Relaxed structures: I4/mmm In(101) on P63/mcm Zr5Si3(10-10)

10 cells of In(101) on 2 of Zr5Si3(10-10), with [10-1] along [0001]; the film is strained by −3.4% and −3.7% in the plane and +5.6% along its normal. The learned potential PET-MAD placed the film on the substrate, for up to three pairs of terminations. DFT then relaxed up to 6 Å on each side of the interface, with the rest of the substrate held and the rest of the film rigid, and the same atoms of each slab alone.

The interface (In50Si24Zr40), relaxed in r2SCAN+rVV10:
114
Lattice="5.5519 0 0 0 15.9706 0 0 0 40.32" pbc="T T F"
Si 4.166 0.907 7.417
Zr 1.386 1.825 7.419
Zr 4.159 6.162 7.418
Si 1.383 7.08 7.415
Si 4.166 8.893 7.417
Zr 1.386 9.811 7.419
Zr 4.159 14.148 7.418
Si 1.383 15.066 7.415
Zr 4.164 2.984 9.074
Zr 1.388 5.001 9.073
Zr 4.164 10.969 9.074
Zr 1.388 12.987 9.073
Zr 0.001 0 9.691
Zr 2.776 0.001 9.688
Zr 0.001 7.985 9.691
Zr 2.776 7.986 9.688
Si 1.389 2.439 10.012
Si 4.163 5.546 10.012
Si 1.389 10.424 10.012
Si 4.163 13.531 10.012
Si 4.165 1.565 11.569
Si 1.39 6.419 11.568
Si 4.165 9.55 11.569
Si 1.39 14.404 11.568
Zr 0.001 3.993 11.943
Zr 2.776 3.994 11.942
Zr 0.001 11.979 11.943
Zr 2.776 11.979 11.942
Zr 1.388 1.014 12.496
Zr 4.164 6.972 12.496
Zr 1.388 8.999 12.496
Zr 4.164 14.957 12.496
Zr 4.164 2.027 14.251
Si 1.388 3.107 14.251
Si 4.164 4.878 14.251
Zr 1.388 5.958 14.251
Zr 4.164 10.013 14.251
Si 1.388 11.092 14.251
Si 4.164 12.864 14.251
Zr 1.388 13.943 14.251
Zr 1.371 0.981 15.967
Zr 4.188 7.002 15.969
Zr 1.411 8.973 15.976
Zr 4.144 14.981 15.977
Zr 2.779 3.992 16.535
Zr 0.003 3.992 16.554
Zr 0.002 11.978 16.553
Zr 2.778 11.976 16.572
Si 4.135 1.546 16.954
Si 1.426 6.436 16.954
Si 4.201 9.533 16.968
Si 1.355 14.42 16.97
Si 1.39 2.415 18.335
Si 4.171 5.566 18.34
Si 1.392 10.396 18.366
Si 4.163 13.556 18.367
Zr 2.718 0.005 18.897
Zr 5.489 0.012 18.916
Zr 0.07 7.968 18.91
Zr 2.844 7.978 18.902
Zr 4.124 3.007 19.378
Zr 1.44 4.973 19.378
Zr 4.215 10.993 19.41
Zr 1.347 12.959 19.415
In 1.109 2.117 20.964
In 4.476 5.84 20.975
In 1.709 10.075 21.016
In 3.869 13.9 21.012
In 3.969 0.953 21.656
In 1.602 7.042 21.654
In 4.382 8.909 21.669
In 1.184 15.022 21.687
In 5.53 11.953 22.204
In 2.748 4.016 22.258
In 1.409 9.575 24.316
In 4.143 14.49 24.333
In 1.333 0.064 24.465
In 4.085 1.681 24.508
In 1.508 6.406 24.526
In 4.241 8.057 24.483
In 1.251 3.134 24.638
In 4.322 4.963 24.624
In 4.049 11.176 24.626
In 1.458 12.939 24.603
In 1.319 0.006 27.592
In 4.095 1.603 27.592
In 1.319 3.2 27.592
In 4.095 4.797 27.592
In 1.319 6.394 27.592
In 4.095 7.991 27.592
In 1.319 9.588 27.592
In 4.095 11.185 27.592
In 1.319 12.782 27.592
In 4.095 14.38 27.592
In 5.043 -0.001 30.407
In 2.267 1.596 30.407
In 5.043 3.193 30.407
In 2.267 4.79 30.407
In 5.043 6.387 30.407
In 2.267 7.984 30.407
In 5.043 9.581 30.407
In 2.267 11.178 30.407
In 5.043 12.775 30.407
In 2.267 14.372 30.407
In 3.213 0.001 33.206
In 0.438 1.598 33.206
In 3.213 3.195 33.206
In 0.438 4.792 33.206
In 3.213 6.389 33.206
In 0.438 7.986 33.206
In 3.213 9.583 33.206
In 0.438 11.18 33.206
In 3.213 12.777 33.206
In 0.438 14.375 33.206

The strained slab of I4/mmm In(101) alone (In50), relaxed in r2SCAN+rVV10:
50
Lattice="5.5519 0 0 0 15.9706 0 0 0 25.6" pbc="T T F"
In 2.921 0.347 7.124
In 0.144 1.949 7.125
In 2.917 3.541 7.117
In 0.139 5.141 7.127
In 2.912 6.736 7.123
In 0.135 8.335 7.118
In 2.912 9.93 7.121
In 0.139 11.531 7.122
In 2.918 13.123 7.124
In 0.144 14.726 7.121
In 1.09 0.319 9.961
In 3.865 1.92 9.959
In 1.09 3.514 9.962
In 3.864 5.113 9.959
In 1.088 6.71 9.962
In 3.865 8.308 9.959
In 1.09 9.902 9.957
In 3.866 11.501 9.962
In 1.091 13.096 9.96
In 3.868 14.695 9.96
In 4.765 0.349 12.801
In 1.989 1.946 12.801
In 4.765 3.543 12.801
In 1.989 5.141 12.801
In 4.765 6.738 12.801
In 1.989 8.335 12.801
In 4.765 9.932 12.801
In 1.989 11.529 12.801
In 4.765 13.126 12.801
In 1.989 14.723 12.801
In 2.937 0.342 15.616
In 0.161 1.939 15.616
In 2.937 3.536 15.616
In 0.161 5.133 15.616
In 2.937 6.73 15.616
In 0.161 8.327 15.616
In 2.937 9.924 15.616
In 0.161 11.521 15.616
In 2.937 13.119 15.616
In 0.161 14.716 15.616
In 1.107 0.344 18.415
In 3.883 1.941 18.415
In 1.107 3.539 18.415
In 3.883 5.136 18.415
In 1.107 6.733 18.415
In 3.883 8.33 18.415
In 1.107 9.927 18.415
In 3.883 11.524 18.415
In 1.107 13.121 18.415
In 3.883 14.718 18.415

The interface (In50Si24Zr40), relaxed in r2SCAN+rVV10:
114
Lattice="5.5519 0 0 0 15.9706 0 0 0 40.32" pbc="T T F"
Zr 4.162 2.934 7.382
Zr 1.386 5.057 7.381
Zr 4.162 10.919 7.382
Zr 1.386 13.042 7.381
Zr 0.003 0.003 7.813
Zr 2.774 0.003 7.81
Zr 0.003 7.988 7.813
Zr 2.774 7.988 7.81
Si 1.391 2.45 8.092
Si 4.166 5.539 8.088
Si 1.391 10.436 8.092
Si 4.166 13.525 8.088
Si 4.165 1.529 9.738
Si 1.39 6.458 9.737
Si 4.165 9.514 9.738
Si 1.39 14.443 9.737
Zr 0 3.994 10.075
Zr 2.776 3.995 10.074
Zr 0 11.979 10.075
Zr 2.776 11.98 10.074
Zr 1.387 1.022 10.655
Zr 4.162 6.963 10.654
Zr 1.387 9.007 10.655
Zr 4.162 14.949 10.654
Zr 4.164 2.027 12.398
Si 1.388 3.107 12.398
Si 4.164 4.878 12.398
Zr 1.388 5.958 12.398
Zr 4.164 10.013 12.398
Si 1.388 11.092 12.398
Si 4.164 12.864 12.398
Zr 1.388 13.943 12.398
Zr 1.388 1.014 14.153
Zr 4.164 6.972 14.153
Zr 1.388 8.999 14.153
Zr 4.164 14.957 14.153
Zr 2.768 3.988 14.729
Zr 5.544 3.998 14.729
Zr 0 11.977 14.691
Zr 2.776 11.979 14.691
Si 4.168 1.562 15.091
Si 1.392 6.423 15.091
Si 4.17 9.539 15.062
Si 1.394 14.417 15.062
Si 1.387 10.425 16.613
Si 4.163 13.531 16.613
Si 1.367 2.436 16.651
Si 4.143 5.549 16.651
Zr 0.009 7.991 16.994
Zr 2.777 8.003 16.989
Zr 0.002 15.953 16.989
Zr 2.785 15.965 16.994
Zr 4.155 10.992 17.494
Zr 1.379 12.964 17.494
Zr 4.13 2.999 17.608
Zr 1.354 4.986 17.609
Si 4.206 8.955 19.171
Si 1.43 15.002 19.171
Si 4.155 0.88 19.269
Zr 1.393 1.725 19.296
Zr 4.169 6.261 19.295
Si 1.379 7.105 19.269
Zr 1.404 9.939 19.297
Zr 4.18 14.016 19.297
In 5.151 3.663 20.592
In 2.376 4.324 20.595
In 4.152 11.168 20.688
In 1.376 12.787 20.684
In 2.889 8.088 21.52
In 0.109 15.868 21.519
In 2.791 1.379 21.958
In 0.023 6.609 21.954
In 0.932 10.225 22.348
In 3.702 13.734 22.348
In 4.647 3.244 23.618
In 1.872 4.745 23.625
In 4.322 9.286 24.289
In 1.541 14.677 24.287
In 4.38 0.216 24.568
In 1.607 7.774 24.566
In 4.832 12.566 24.75
In 1.617 1.878 24.829
In 4.398 6.113 24.826
In 2.055 11.395 24.753
In 2.515 0.011 27.467
In 5.291 1.608 27.467
In 2.515 3.205 27.467
In 5.291 4.802 27.467
In 2.515 6.399 27.467
In 5.291 7.996 27.467
In 2.515 9.593 27.467
In 5.291 11.19 27.467
In 2.515 12.787 27.467
In 5.291 14.384 27.467
In 0.687 0.003 30.282
In 3.463 1.6 30.282
In 0.687 3.197 30.282
In 3.463 4.794 30.282
In 0.687 6.391 30.282
In 3.463 7.989 30.282
In 0.687 9.586 30.282
In 3.463 11.183 30.282
In 0.687 12.78 30.282
In 3.463 14.377 30.282
In 4.409 0.006 33.081
In 1.633 1.603 33.081
In 4.409 3.2 33.081
In 1.633 4.797 33.081
In 4.409 6.394 33.081
In 1.633 7.991 33.081
In 4.409 9.588 33.081
In 1.633 11.185 33.081
In 4.409 12.782 33.081
In 1.633 14.379 33.081

The interface (In50Si24Zr40), relaxed in r2SCAN+rVV10:
114
Lattice="5.5519 0 0 0 15.9706 0 0 0 40.32" pbc="T T F"
Si 1.388 2.424 7.261
Si 4.164 5.566 7.266
Si 1.388 10.409 7.261
Si 4.164 13.552 7.266
Zr 0.004 0.004 7.619
Zr 2.769 0.005 7.622
Zr 0.004 7.989 7.619
Zr 2.769 7.991 7.622
Zr 4.163 2.988 8.104
Zr 1.382 5.007 8.098
Zr 4.163 10.973 8.104
Zr 1.382 12.992 8.098
Si 4.164 0.918 9.877
Zr 1.387 1.976 9.937
Zr 4.162 6.011 9.938
Si 1.386 7.067 9.877
Si 4.164 8.903 9.877
Zr 1.387 9.961 9.937
Zr 4.162 13.996 9.938
Si 1.386 15.052 9.877
Zr 4.16 2.982 11.652
Zr 1.387 5.004 11.652
Zr 4.16 10.967 11.652
Zr 1.387 12.989 11.652
Zr 0 0 12.202
Zr 2.776 0 12.202
Zr 0 7.985 12.202
Zr 2.776 7.985 12.202
Si 1.388 2.439 12.587
Si 4.164 5.546 12.587
Si 1.388 10.425 12.587
Si 4.164 13.531 12.587
Si 4.164 1.554 14.121
Si 1.388 6.432 14.121
Si 4.164 9.539 14.121
Si 1.388 14.417 14.121
Zr 0 3.993 14.507
Zr 2.776 3.993 14.507
Zr 0 11.978 14.507
Zr 2.776 11.978 14.507
Zr 1.386 1.013 15.057
Zr 4.163 6.968 15.074
Zr 1.387 9.003 15.073
Zr 4.162 14.958 15.058
Zr 4.156 2.061 16.785
Si 1.38 3.153 16.81
Zr 1.378 5.962 16.79
Zr 4.154 10.008 16.791
Si 4.157 12.817 16.81
Zr 1.38 13.909 16.785
Si 4.159 4.896 16.863
Si 1.382 11.073 16.863
Zr 1.383 0.967 18.331
Zr 4.159 15.002 18.332
Zr 4.169 6.967 18.644
Zr 1.393 9.001 18.642
Zr 2.758 3.899 19.183
Zr 5.541 3.919 19.198
Zr 2.765 12.05 19.197
Zr 5.534 12.07 19.184
Si 4.162 1.458 19.391
Si 1.398 6.382 19.392
Si 4.174 9.587 19.392
Si 1.386 14.511 19.392
In 1.359 1.275 21.231
In 4.136 14.688 21.231
In 4.098 5.663 21.467
In 1.323 10.303 21.466
In 4.132 2.647 21.925
In 1.313 7.374 21.909
In 4.089 8.591 21.908
In 1.357 13.319 21.925
In 1.351 4.318 22.026
In 4.127 11.646 22.026
In 1.29 0.797 24.176
In 4.066 15.163 24.176
In 4.015 5.479 24.551
In 1.241 10.482 24.551
In 4.062 2.253 24.894
In 1.266 3.863 24.942
In 1.216 7.154 24.946
In 3.993 8.808 24.944
In 4.043 12.098 24.943
In 1.287 13.708 24.896
In 4.85 0.799 27.686
In 2.074 2.396 27.686
In 4.85 3.993 27.686
In 2.074 5.59 27.686
In 4.85 7.187 27.686
In 2.074 8.784 27.686
In 4.85 10.381 27.686
In 2.074 11.978 27.686
In 4.85 13.575 27.686
In 2.074 15.172 27.686
In 3.022 0.792 30.501
In 0.246 2.389 30.501
In 3.022 3.986 30.501
In 0.246 5.583 30.501
In 3.022 7.18 30.501
In 0.246 8.777 30.501
In 3.022 10.374 30.501
In 0.246 11.971 30.501
In 3.022 13.568 30.501
In 0.246 15.165 30.501
In 1.192 0.794 33.3
In 3.968 2.391 33.3
In 1.192 3.988 33.3
In 3.968 5.585 33.3
In 1.192 7.182 33.3
In 3.968 8.779 33.3
In 1.192 10.376 33.3
In 3.968 11.973 33.3
In 1.192 13.57 33.3
In 3.968 15.167 33.3
